Relaxed structures from a DFT study of the etch step (*Ge)2(*GeH)GeF + HF(g) + NH3(g) → (*Ge)(*GeH)GeF2 + *GeH + NH3(g) (HF breaking the Ge-Ge back bond, with NH3 as the proton's relay) on Ge(100)-(2×1), with one H on each dimer atom

They can include metastable forms, forms that only their symmetry keeps from distorting, and reference structures, such as a clean host or a free molecule. Many lattices were held, and may come from another functional. Learned potentials proposed many of the starting structures, and made any amorphous part.

A slab (2 F, 56 Ge, 27 H and 1 N atoms), relaxed in r2SCAN+rVV10 with the first 32 atoms held:
86
Lattice="11.3135 0 0 0 11.3135 0 0 0 27.5" pbc="T T F"
H 3.677 0.849 6.007
H 9.331 0.846 6
H 4.808 1.98 6.007
H 10.467 1.982 6
H 0.846 3.674 6
H 6.505 3.677 6.007
H 1.982 4.811 6
H 7.637 4.808 6.007
H 3.674 6.503 6
H 9.334 6.505 6.007
H 4.811 7.639 6
H 10.465 7.637 6.007
H 0.849 9.334 6.007
H 6.503 9.331 6
H 1.98 10.465 6.007
H 7.639 10.467 6
Ge 2.828 0 6.937
Ge 8.485 0 6.937
Ge 0 2.828 6.937
Ge 5.657 2.828 6.937
Ge 2.828 5.657 6.937
Ge 8.485 5.657 6.937
Ge 0 8.485 6.937
Ge 5.657 8.485 6.937
Ge 1.414 1.414 8.352
Ge 7.071 1.414 8.352
Ge 4.243 4.243 8.352
Ge 9.899 4.243 8.352
Ge 1.414 7.071 8.352
Ge 7.071 7.071 8.352
Ge 4.243 9.899 8.352
Ge 9.899 9.899 8.352
Ge 11.289 0.026 9.76
Ge 2.81 2.848 9.764
Ge 8.503 2.812 9.766
Ge 0.018 5.634 9.766
Ge 5.634 5.68 9.763
Ge 2.853 8.459 9.759
Ge 8.464 8.499 9.762
Ge 5.674 11.3 9.766
Ge 4.252 1.433 11.112
Ge 7.063 4.242 11.103
Ge 9.882 7.056 11.107
Ge 1.416 9.899 11.08
Ge 7.07 9.894 11.247
Ge 9.896 1.417 11.258
Ge 1.419 4.243 11.256
Ge 4.233 7.062 11.263
Ge 11.3 8.496 12.441
Ge 2.825 0.003 12.45
Ge 5.652 2.858 12.502
Ge 8.454 5.656 12.497
Ge 0.001 2.837 12.716
Ge 2.858 5.616 12.734
Ge 5.652 8.48 12.71
Ge 8.483 11.301 12.703
Ge 1.502 1.345 14.008
Ge 6.99 1.459 14.005
Ge 9.806 4.301 14.035
Ge 1.314 7.132 13.973
Ge 9.979 9.828 14.007
Ge 4.163 9.979 14.005
Ge 4.431 4.249 14.119
Ge 7.136 7.033 14.057
Ge 3.382 2.317 15.238
Ge 2.268 9.024 15.226
Ge 5.124 0.519 15.28
Ge 8.018 3.225 15.317
Ge 10.74 6.211 15.264
Ge 9.004 8.003 15.295
Ge 0.517 10.808 15.265
Ge 6.459 5.171 15.544
H 2.318 5.093 16.263
H 5.495 0.14 16.734
H 2.963 2.632 16.71
H 8.473 2.789 16.728
H 11.163 5.845 16.719
H 8.686 8.424 16.742
H 2.645 8.621 16.694
H 0.159 11.153 16.73
F 7.683 5.784 16.786
H 2.552 6.657 16.776
F 5.265 5.308 16.984
H 3.821 5.504 16.971
N 2.756 5.671 16.983
H 2.358 5.425 17.886

A slab (2 F, 56 Ge, 27 H and 1 N atoms), relaxed in r2SCAN+rVV10 with the first 32 atoms held:
86
Lattice="11.3135 0 0 0 11.3135 0 0 0 27.5" pbc="T T F"
H 3.677 0.849 6.007
H 9.331 0.846 6
H 4.808 1.98 6.007
H 10.467 1.982 6
H 0.846 3.674 6
H 6.505 3.677 6.007
H 1.982 4.811 6
H 7.637 4.808 6.007
H 3.674 6.503 6
H 9.334 6.505 6.007
H 4.811 7.639 6
H 10.465 7.637 6.007
H 0.849 9.334 6.007
H 6.503 9.331 6
H 1.98 10.465 6.007
H 7.639 10.467 6
Ge 2.828 0 6.937
Ge 8.485 0 6.937
Ge 0 2.828 6.937
Ge 5.657 2.828 6.937
Ge 2.828 5.657 6.937
Ge 8.485 5.657 6.937
Ge 0 8.485 6.937
Ge 5.657 8.485 6.937
Ge 1.414 1.414 8.352
Ge 7.071 1.414 8.352
Ge 4.243 4.243 8.352
Ge 9.899 4.243 8.352
Ge 1.414 7.071 8.352
Ge 7.071 7.071 8.352
Ge 4.243 9.899 8.352
Ge 9.899 9.899 8.352
Ge 11.291 0.025 9.759
Ge 2.815 2.847 9.759
Ge 8.506 2.815 9.766
Ge 11.309 5.647 9.756
Ge 5.636 5.682 9.764
Ge 2.86 8.462 9.76
Ge 8.465 8.496 9.771
Ge 5.683 11.28 9.769
Ge 4.26 1.417 11.097
Ge 7.079 4.261 11.104
Ge 9.883 7.065 11.13
Ge 1.419 9.897 11.075
Ge 1.394 4.248 11.21
Ge 9.896 1.418 11.256
Ge 4.237 7.057 11.269
Ge 7.065 9.868 11.279
Ge 2.84 11.305 12.443
Ge 5.665 2.856 12.465
Ge 8.473 5.644 12.533
Ge 0.02 8.487 12.454
Ge 8.48 -0.001 12.708
Ge 0.031 2.829 12.694
Ge 2.758 5.664 12.677
Ge 5.643 8.448 12.776
Ge 4.185 4.128 13.925
Ge 1.512 1.332 13.994
Ge 6.982 1.488 14.004
Ge 9.896 4.316 14.031
Ge 1.342 7.159 14.036
Ge 10.011 9.857 13.977
Ge 4.16 9.986 14.028
Ge 7.208 7.029 14.138
H 5.11 5.057 14.734
Ge 5.125 0.537 15.285
Ge 3.35 2.29 15.277
Ge 8.189 3.139 15.331
Ge 10.802 6.221 15.306
Ge 9.101 8.044 15.299
Ge 2.286 9.043 15.283
Ge 0.531 10.816 15.263
Ge 6.991 5.234 15.884
N 2.912 5.714 16.622
H 5.513 0.164 16.733
H 8.697 2.611 16.691
H 2.958 2.669 16.721
H 8.75 8.487 16.732
H 2.654 8.704 16.747
H 0.132 11.206 16.705
H 11.163 5.844 16.757
H 3.445 6.547 16.853
H 3.443 4.95 17.029
F 5.679 5.122 17.052
H 2.039 5.78 17.136
F 8.2 5.822 17.051

A slab (2 F, 56 Ge, 27 H and 1 N atoms), relaxed in r2SCAN+rVV10 with the first 32 atoms held:
86
Lattice="11.3135 0 0 0 11.3135 0 0 0 27.5" pbc="T T F"
H 3.677 0.849 6.007
H 9.331 0.846 6
H 4.808 1.98 6.007
H 10.467 1.982 6
H 0.846 3.674 6
H 6.505 3.677 6.007
H 1.982 4.811 6
H 7.637 4.808 6.007
H 3.674 6.503 6
H 9.334 6.505 6.007
H 4.811 7.639 6
H 10.465 7.637 6.007
H 0.849 9.334 6.007
H 6.503 9.331 6
H 1.98 10.465 6.007
H 7.639 10.467 6
Ge 2.828 0 6.937
Ge 8.485 0 6.937
Ge 0 2.828 6.937
Ge 5.657 2.828 6.937
Ge 2.828 5.657 6.937
Ge 8.485 5.657 6.937
Ge 0 8.485 6.937
Ge 5.657 8.485 6.937
Ge 1.414 1.414 8.352
Ge 7.071 1.414 8.352
Ge 4.243 4.243 8.352
Ge 9.899 4.243 8.352
Ge 1.414 7.071 8.352
Ge 7.071 7.071 8.352
Ge 4.243 9.899 8.352
Ge 9.899 9.899 8.352
Ge 11.294 0.025 9.764
Ge 8.513 2.806 9.765
Ge 2.807 2.851 9.766
Ge 0.021 5.633 9.763
Ge 5.633 5.678 9.762
Ge 2.848 8.462 9.763
Ge 8.465 8.504 9.763
Ge 5.678 11.293 9.758
Ge 4.246 1.413 11.093
Ge 7.077 4.247 11.09
Ge 9.901 7.07 11.097
Ge 1.418 9.903 11.094
Ge 9.919 1.43 11.268
Ge 1.412 4.244 11.266
Ge 4.232 7.059 11.261
Ge 7.076 9.906 11.253
Ge 2.828 0.004 12.466
Ge 5.671 2.824 12.454
Ge 8.49 5.652 12.472
Ge 0.002 8.49 12.458
Ge 8.502 0.007 12.706
Ge 2.813 5.654 12.737
Ge 5.648 8.486 12.697
Ge 0.017 2.841 12.756
Ge 1.517 1.343 14.043
Ge 7.011 1.482 14.006
Ge 4.293 4.126 14.003
Ge 7.159 7.04 14.002
Ge 1.315 7.153 14.031
Ge 9.98 9.832 14.006
Ge 4.176 9.975 14.004
Ge 9.836 4.339 14.05
Ge 6.208 5.103 15.159
Ge 5.163 0.504 15.267
Ge 3.398 2.26 15.308
Ge 7.981 3.333 15.284
Ge 10.763 6.217 15.312
Ge 9.007 7.989 15.279
Ge 2.298 9.029 15.264
Ge 0.527 10.794 15.278
F 1.509 4.324 15.639
H 2.076 4.852 16.365
H 5.573 0.093 16.702
H 8.583 8.403 16.708
H 2.68 8.664 16.727
H 0.15 11.151 16.735
H 3.112 2.571 16.792
H 8.29 2.997 16.761
F 5.688 5.521 16.836
H 11.061 5.93 16.8
H 3.825 5.508 17.18
N 2.812 5.562 17.319
H 2.557 6.546 17.305
H 2.61 5.207 18.248

A slab (2 F, 56 Ge, 27 H and 1 N atoms), relaxed in r2SCAN+rVV10 with the first 32 atoms held:
86
Lattice="11.3135 0 0 0 11.3135 0 0 0 27.5" pbc="T T F"
H 3.677 0.849 6.007
H 9.331 0.846 6
H 4.808 1.98 6.007
H 10.467 1.982 6
H 0.846 3.674 6
H 6.505 3.677 6.007
H 1.982 4.811 6
H 7.637 4.808 6.007
H 3.674 6.503 6
H 9.334 6.505 6.007
H 4.811 7.639 6
H 10.465 7.637 6.007
H 0.849 9.334 6.007
H 6.503 9.331 6
H 1.98 10.465 6.007
H 7.639 10.467 6
Ge 2.828 0 6.937
Ge 8.485 0 6.937
Ge 0 2.828 6.937
Ge 5.657 2.828 6.937
Ge 2.828 5.657 6.937
Ge 8.485 5.657 6.937
Ge 0 8.485 6.937
Ge 5.657 8.485 6.937
Ge 1.414 1.414 8.352
Ge 7.071 1.414 8.352
Ge 4.243 4.243 8.352
Ge 9.899 4.243 8.352
Ge 1.414 7.071 8.352
Ge 7.071 7.071 8.352
Ge 4.243 9.899 8.352
Ge 9.899 9.899 8.352
Ge 11.291 0.022 9.761
Ge 8.505 2.808 9.765
Ge 2.807 2.853 9.76
Ge 0.022 5.636 9.759
Ge 5.631 5.683 9.766
Ge 2.85 8.463 9.768
Ge 8.46 8.505 9.763
Ge 5.68 11.288 9.76
Ge 4.239 1.409 11.086
Ge 7.068 4.245 11.097
Ge 9.895 7.067 11.093
Ge 1.41 9.9 11.096
Ge 9.897 1.411 11.26
Ge 1.424 4.257 11.255
Ge 4.243 7.072 11.275
Ge 7.057 9.884 11.261
Ge 5.657 2.818 12.456
Ge 8.481 5.658 12.472
Ge 11.307 8.485 12.461
Ge 2.831 11.311 12.461
Ge 0.015 2.837 12.701
Ge 2.827 5.666 12.742
Ge 8.476 11.294 12.708
Ge 5.648 8.482 12.752
Ge 1.486 1.34 14.002
Ge 6.994 1.469 14.002
Ge 4.316 4.148 14.017
Ge 9.841 4.313 14.004
Ge 7.16 7.004 14.046
Ge 1.335 7.174 14.032
Ge 9.97 9.821 14.014
Ge 4.147 9.979 14.037
Ge 6.247 5.06 15.221
Ge 5.133 0.524 15.284
Ge 3.358 2.282 15.274
Ge 8.012 3.295 15.259
Ge 10.787 6.183 15.276
Ge 9.026 7.959 15.298
Ge 2.269 9.054 15.297
Ge 0.502 10.812 15.27
F 4.289 7.063 15.515
H 3.777 6.563 16.285
H 5.513 0.161 16.739
H 2.969 2.671 16.726
H 8.375 2.927 16.716
H 11.174 5.792 16.729
H 0.097 11.224 16.707
H 8.655 8.339 16.75
H 2.579 8.747 16.779
H 2.447 5.186 17.026
F 5.924 5.276 16.968
N 3.175 5.826 17.325
H 3.957 5.287 17.692
H 2.798 6.412 18.062

A slab (2 F, 56 Ge, 27 H and 1 N atoms), relaxed in r2SCAN+rVV10 with the first 32 atoms held:
86
Lattice="11.3135 0 0 0 11.3135 0 0 0 27.5" pbc="T T F"
H 3.677 0.849 6.007
H 9.331 0.846 6
H 4.808 1.98 6.007
H 10.467 1.982 6
H 0.846 3.674 6
H 6.505 3.677 6.007
H 1.982 4.811 6
H 7.637 4.808 6.007
H 3.674 6.503 6
H 9.334 6.505 6.007
H 4.811 7.639 6
H 10.465 7.637 6.007
H 0.849 9.334 6.007
H 6.503 9.331 6
H 1.98 10.465 6.007
H 7.639 10.467 6
Ge 2.828 0 6.937
Ge 8.485 0 6.937
Ge 0 2.828 6.937
Ge 5.657 2.828 6.937
Ge 2.828 5.657 6.937
Ge 8.485 5.657 6.937
Ge 0 8.485 6.937
Ge 5.657 8.485 6.937
Ge 1.414 1.414 8.352
Ge 7.071 1.414 8.352
Ge 4.243 4.243 8.352
Ge 9.899 4.243 8.352
Ge 1.414 7.071 8.352
Ge 7.071 7.071 8.352
Ge 4.243 9.899 8.352
Ge 9.899 9.899 8.352
Ge 11.284 0.027 9.762
Ge 8.501 2.808 9.767
Ge 2.81 2.851 9.767
Ge 0.022 5.636 9.762
Ge 5.633 5.677 9.763
Ge 2.85 8.461 9.763
Ge 8.46 8.512 9.763
Ge 5.676 11.301 9.764
Ge 4.247 1.423 11.11
Ge 7.063 4.241 11.104
Ge 9.898 7.074 11.088
Ge 1.414 9.905 11.085
Ge 9.894 1.418 11.267
Ge 1.416 4.244 11.261
Ge 4.245 7.068 11.262
Ge 7.07 9.912 11.26
Ge 5.66 2.834 12.502
Ge 8.489 5.656 12.456
Ge 11.312 8.492 12.453
Ge 2.828 11.309 12.457
Ge 8.476 0.011 12.74
Ge 0.002 2.831 12.721
Ge 2.83 5.654 12.732
Ge 5.652 8.498 12.71
Ge 1.492 1.331 14.01
Ge 9.819 4.318 14.017
Ge 7.164 7.023 13.996
Ge 1.332 7.157 14.012
Ge 9.981 9.822 14.017
Ge 4.167 9.984 14.016
Ge 6.988 1.495 14.074
Ge 4.293 4.154 14.067
Ge 6.229 5.129 15.226
Ge 5.121 0.508 15.319
Ge 3.347 2.262 15.305
Ge 7.993 3.348 15.33
Ge 10.786 6.185 15.272
Ge 9.023 7.958 15.279
Ge 2.303 9.014 15.275
Ge 0.532 10.783 15.277
H 5.471 0.059 16.75
H 2.887 2.628 16.736
H 11.168 5.807 16.725
H 8.63 8.335 16.726
H 2.68 8.631 16.726
H 0.155 11.165 16.729
H 8.417 3.027 16.774
F 5.819 5.768 16.851
F 5.7 2.766 17.227
H 5.171 3.322 17.907
H 4.721 5.135 18.349
H 3.444 4.158 18.73
N 4.452 4.249 18.773
H 4.732 4.251 19.746

A slab (2 F, 56 Ge, 27 H and 1 N atoms), relaxed in r2SCAN+rVV10 with the first 32 atoms held:
86
Lattice="11.3135 0 0 0 11.3135 0 0 0 27.5" pbc="T T F"
H 3.677 0.849 6.007
H 9.331 0.846 6
H 4.808 1.98 6.007
H 10.467 1.982 6
H 0.846 3.674 6
H 6.505 3.677 6.007
H 1.982 4.811 6
H 7.637 4.808 6.007
H 3.674 6.503 6
H 9.334 6.505 6.007
H 4.811 7.639 6
H 10.465 7.637 6.007
H 0.849 9.334 6.007
H 6.503 9.331 6
H 1.98 10.465 6.007
H 7.639 10.467 6
Ge 2.828 0 6.937
Ge 8.485 0 6.937
Ge 0 2.828 6.937
Ge 5.657 2.828 6.937
Ge 2.828 5.657 6.937
Ge 8.485 5.657 6.937
Ge 0 8.485 6.937
Ge 5.657 8.485 6.937
Ge 1.414 1.414 8.352
Ge 7.071 1.414 8.352
Ge 4.243 4.243 8.352
Ge 9.899 4.243 8.352
Ge 1.414 7.071 8.352
Ge 7.071 7.071 8.352
Ge 4.243 9.899 8.352
Ge 9.899 9.899 8.352
Ge 11.297 0.023 9.764
Ge 2.808 2.845 9.765
Ge 8.51 2.805 9.766
Ge 0.021 5.633 9.759
Ge 5.634 5.683 9.762
Ge 2.849 8.466 9.767
Ge 8.454 8.512 9.758
Ge 5.677 11.296 9.762
Ge 4.241 1.41 11.104
Ge 7.07 4.247 11.088
Ge 9.893 7.074 11.078
Ge 1.419 9.904 11.103
Ge 9.908 1.414 11.266
Ge 1.409 4.235 11.256
Ge 4.243 7.072 11.266
Ge 7.07 9.907 11.262
Ge 11.296 8.491 12.446
Ge 5.656 2.84 12.457
Ge 8.492 5.655 12.455
Ge 2.841 11.302 12.49
Ge 8.489 0.004 12.724
Ge 0.012 2.821 12.74
Ge 2.808 5.659 12.709
Ge 5.648 8.505 12.725
Ge 1.507 1.323 14.049
Ge 6.985 1.497 14.004
Ge 4.275 4.147 14.012
Ge 9.823 4.324 14.026
Ge 7.169 7.029 13.996
Ge 1.322 7.162 13.988
Ge 9.989 9.829 14.026
Ge 4.167 9.971 14.076
Ge 6.192 5.126 15.178
Ge 5.158 0.534 15.311
Ge 3.372 2.281 15.319
Ge 7.964 3.344 15.281
Ge 10.798 6.186 15.28
Ge 9.034 7.956 15.282
Ge 2.289 8.978 15.304
Ge 0.543 10.768 15.31
H 5.654 0.223 16.733
H 8.3 3.001 16.75
H 11.183 5.817 16.731
H 8.635 8.334 16.731
H 2.586 8.458 16.718
H 2.993 2.691 16.757
F 5.736 5.657 16.825
H 0.143 11.144 16.753
H 6.264 8.923 17.304
H 5.235 7.672 17.469
N 5.448 8.605 17.82
H 4.328 9.693 17.792
F 3.651 10.423 17.793
H 5.751 8.483 18.782

A slab (2 F, 56 Ge and 24 H atoms), relaxed in r2SCAN+rVV10 with the first 32 atoms held:
82
Lattice="11.3135 0 0 0 11.3135 0 0 0 27.5" pbc="T T F"
H 3.677 0.848 6.007
H 9.331 0.846 6
H 4.808 1.98 6.007
H 10.467 1.982 6
H 0.846 3.674 6
H 6.505 3.677 6.007
H 1.982 4.811 6
H 7.637 4.808 6.007
H 3.674 6.503 6
H 9.334 6.505 6.007
H 4.811 7.639 6
H 10.465 7.637 6.007
H 0.848 9.334 6.007
H 6.503 9.331 6
H 1.98 10.465 6.007
H 7.639 10.467 6
Ge 2.828 0 6.937
Ge 8.485 0 6.937
Ge 0 2.828 6.937
Ge 5.657 2.828 6.937
Ge 2.828 5.657 6.937
Ge 8.485 5.657 6.937
Ge 0 8.485 6.937
Ge 5.657 8.485 6.937
Ge 1.414 1.414 8.352
Ge 7.071 1.414 8.352
Ge 4.243 4.243 8.352
Ge 9.899 4.243 8.352
Ge 1.414 7.071 8.352
Ge 7.071 7.071 8.352
Ge 4.243 9.899 8.352
Ge 9.899 9.899 8.352
Ge 11.291 0.025 9.762
Ge 2.814 2.846 9.759
Ge 8.509 2.814 9.769
Ge 11.306 5.646 9.754
Ge 5.638 5.683 9.766
Ge 2.861 8.464 9.761
Ge 8.463 8.498 9.772
Ge 5.683 11.28 9.77
Ge 4.258 1.415 11.099
Ge 7.085 4.265 11.107
Ge 9.881 7.065 11.127
Ge 1.425 9.903 11.082
Ge 1.381 4.238 11.207
Ge 9.897 1.416 11.264
Ge 4.244 7.066 11.27
Ge 7.067 9.871 11.284
Ge 0.012 8.495 12.446
Ge 5.675 2.848 12.459
Ge 8.477 5.648 12.54
Ge 2.841 11.312 12.46
Ge 2.754 5.659 12.649
Ge 0.026 2.825 12.71
Ge 8.483 11.31 12.719
Ge 5.649 8.458 12.786
Ge 4.186 4.124 13.896
Ge 1.517 1.338 14.019
Ge 6.982 1.491 14.016
Ge 9.892 4.317 14.043
Ge 1.337 7.161 14.008
Ge 10.017 9.853 13.992
Ge 4.163 9.993 14.044
Ge 7.212 7.033 14.143
H 5.077 5.097 14.69
Ge 5.123 0.552 15.304
Ge 3.353 2.318 15.296
Ge 8.169 3.16 15.341
Ge 10.82 6.212 15.314
Ge 9.11 8.034 15.313
Ge 2.299 9.018 15.286
Ge 0.546 10.801 15.275
Ge 6.955 5.253 15.891
H 8.675 2.627 16.699
H 2.969 2.749 16.725
H 11.236 5.832 16.75
H 8.761 8.479 16.745
H 2.667 8.625 16.734
H 0.143 11.179 16.719
H 5.514 0.181 16.752
F 5.586 5.156 16.979
F 8.131 5.836 17.088
